Relaxed crystal structures

PrOs2P2 (P3221), relaxed in r2SCAN:
{"group": "P3_221", "cell": {"a": 6.665, "c": 7.071}, "sites": [["Pr", "3a", 0.3929, 0, "2/3"], ["Os", "3a", 0.8578, 0, "2/3"], ["Os", "3b", 0.4745, 0, "1/6"], ["P", "6c", 0.115, 0.7754, 0.0396]]}
